Relaxed point defects in ScHf2Li4N5 (P21/m)

Each is one defect in a periodic cell, named by the atoms that it adds and removes. Nearby atoms may have rearranged, and its site needn't be the most stable one. Unless it was free, the lattice is the bulk crystal's, which may come from another functional.

One N vacancy (Hf32Li64N79Sc16), relaxed in r2SCAN:
191
Lattice="5.5972 -6.4627 0.0008 5.5972 6.4627 0.0008 -1.8639 0 26.8877" pbc="T T T"
Sc 4.183 2.424 0.003
N 5.15 -5.652 1.303
N 5.15 -2.426 1.303
N 2.317 -0.793 1.28
N 7.914 -0.822 1.28
N 5.161 0.816 1.319
N 2.319 2.424 1.291
N 7.886 2.424 1.29
N 5.161 4.031 1.319
Hf 6.064 -4.039 2.649
Sc 3.302 -2.424 2.638
Sc 8.817 -2.346 2.557
Hf 6.041 -0.789 2.649
Sc 3.22 0.73 2.556
Sc 8.899 0.808 2.639
Hf 6.18 2.424 2.554
Hf 6.041 5.636 2.649
N 4.237 -4.039 3.793
N 6.981 -2.42 3.778
N 4.225 -0.797 3.788
N 9.823 -0.819 3.789
N 1.384 0.804 3.777
N 6.96 0.825 3.778
N 6.96 4.022 3.778
Li 2.362 -0.803 4.644
Li 7.959 -0.812 4.645
Li 5.118 -5.657 4.677
Li 5.118 -2.421 4.677
Li 5.131 0.776 4.694
Li 2.289 2.424 4.681
Li 7.953 2.424 4.65
Li 5.131 4.071 4.694
Li 4.206 -4.039 5.941
Li 6.999 -2.407 5.943
Li 1.401 0.791 5.942
Li 7 0.816 5.94
Li 7 4.031 5.94
Li 4.194 -0.809 5.95
Li 9.791 -0.807 5.951
Li 4.198 2.424 6.028
N 5.133 -5.657 6.825
N 5.133 -2.422 6.825
N 2.333 -0.812 6.821
N 7.93 -0.804 6.822
N 5.131 0.809 6.826
N 2.332 2.424 6.819
N 7.933 2.424 6.822
N 5.131 4.038 6.826
Hf 6.066 -4.039 8.023
Hf 3.267 -2.426 8.027
Hf 0.467 -0.81 8.026
Hf 6.065 -0.805 8.027
Hf 3.263 0.804 8.038
Hf 8.864 0.81 8.027
Hf 6.068 2.424 8.038
Hf 3.263 4.043 8.038
N 4.2 -4.039 9.231
N 6.998 -2.422 9.233
N 4.198 -0.808 9.233
N 9.795 -0.808 9.234
N 1.4 0.806 9.232
N 6.998 0.809 9.235
N 4.197 2.424 9.236
N 6.998 4.038 9.235
Li 5.132 -5.654 10.109
Li 5.132 -2.424 10.109
Li 2.331 -0.811 10.112
Li 7.929 -0.804 10.113
Li 5.132 0.807 10.114
Li 2.33 2.424 10.112
Li 7.934 2.424 10.113
Li 5.132 4.04 10.114
Li 4.201 -4.039 11.375
Li 1.4 -2.425 11.376
Li 6.997 -2.422 11.375
Li 4.198 -0.809 11.375
Li 1.4 0.807 11.375
Li 6.997 0.81 11.377
Li 4.198 2.424 11.375
Li 4.198 5.656 11.375
N 5.131 -5.655 12.249
N 5.131 -2.423 12.249
N 2.333 -0.808 12.249
N 7.93 -0.807 12.249
N 5.131 0.808 12.249
N 2.332 2.424 12.248
N 7.93 2.424 12.25
N 5.131 4.039 12.249
Hf 6.064 -4.039 13.455
Hf 3.266 -2.424 13.454
Hf 0.467 -0.808 13.454
Hf 6.064 -0.808 13.455
Hf 3.265 0.808 13.454
Hf 8.863 0.808 13.455
Hf 6.064 2.424 13.456
Hf 3.265 4.039 13.454
N 4.198 -4.039 14.657
N 1.399 -2.424 14.657
N 6.997 -2.423 14.657
N 4.198 -0.808 14.657
N 1.4 0.808 14.657
N 6.997 0.808 14.658
N 4.198 2.424 14.657
N 4.198 5.655 14.657
Li 5.131 -5.655 15.535
Li 5.131 -2.424 15.535
Li 2.332 -0.808 15.536
Li 7.93 -0.808 15.536
Li 5.131 0.808 15.536
Li 2.333 2.424 15.536
Li 7.93 2.424 15.537
Li 5.131 4.039 15.536
Li 4.199 -4.039 16.797
Li 1.398 -2.424 16.796
Li 6.995 -2.424 16.797
Li 4.199 -0.808 16.797
Li 1.398 0.808 16.796
Li 6.995 0.808 16.797
Li 4.199 2.424 16.797
Li 4.199 5.655 16.797
N 2.332 -4.039 17.669
N 5.131 -2.423 17.67
N 2.332 -0.808 17.669
N 7.929 -0.808 17.67
N -0.466 0.808 17.669
N 5.131 0.808 17.67
N 2.332 2.424 17.669
N 5.131 4.039 17.67
Hf 6.064 -4.039 18.878
Hf 3.264 -2.423 18.874
Hf 0.467 -0.808 18.876
Hf 6.064 -0.808 18.877
Hf 3.265 0.808 18.874
Hf 8.862 0.808 18.875
Hf 6.064 2.424 18.878
Hf 3.265 4.039 18.874
N 4.198 -4.039 20.075
N 1.399 -2.424 20.081
N 6.996 -2.423 20.083
N 4.198 -0.808 20.074
N 1.398 0.808 20.082
N 6.996 0.808 20.082
N 4.198 2.424 20.074
N 4.198 5.655 20.074
Li -0.475 0.806 20.95
Li 2.341 -4.039 20.964
Li 5.122 -2.422 20.951
Li 2.34 -0.808 20.964
Li 7.937 -0.808 20.965
Li 5.122 0.808 20.95
Li 2.341 2.424 20.964
Li 5.122 4.039 20.95
Li 4.233 -4.039 22.211
Li 1.365 -2.424 22.232
Li 6.963 -2.425 22.234
Li 4.229 -0.806 22.212
Li 1.366 0.809 22.233
Li 6.962 0.808 22.233
Li 4.231 2.424 22.212
Li 4.229 5.653 22.212
N 2.363 -4.039 23.099
N 5.101 -2.423 23.098
N 2.362 -0.808 23.098
N 7.959 -0.807 23.099
N -0.496 0.807 23.098
N 5.102 0.808 23.098
N 2.362 2.424 23.099
N 5.102 4.039 23.098
Hf 3.277 -5.654 24.212
Hf 3.277 -2.424 24.212
Sc 0.462 -0.805 24.243
Sc 6.059 -0.81 24.243
Hf 3.275 0.811 24.218
Sc 6.056 2.424 24.247
Hf 3.275 4.036 24.218
Sc 0.464 2.424 24.252
N 4.176 -4.039 25.581
N 1.426 -2.423 25.615
N 7.025 -2.425 25.611
N 4.177 -0.806 25.584
N 1.427 0.809 25.61
N 7.023 0.807 25.616
N 4.18 2.424 25.58
N 4.177 5.653 25.584
Sc 2.333 -4.039 26.873
Sc 5.141 -2.425 26.868
Sc 2.321 -0.816 26.861
Sc 7.918 -0.8 26.862
Sc -0.456 0.81 26.867
Sc 5.151 0.794 26.852
Sc 5.151 4.053 26.852
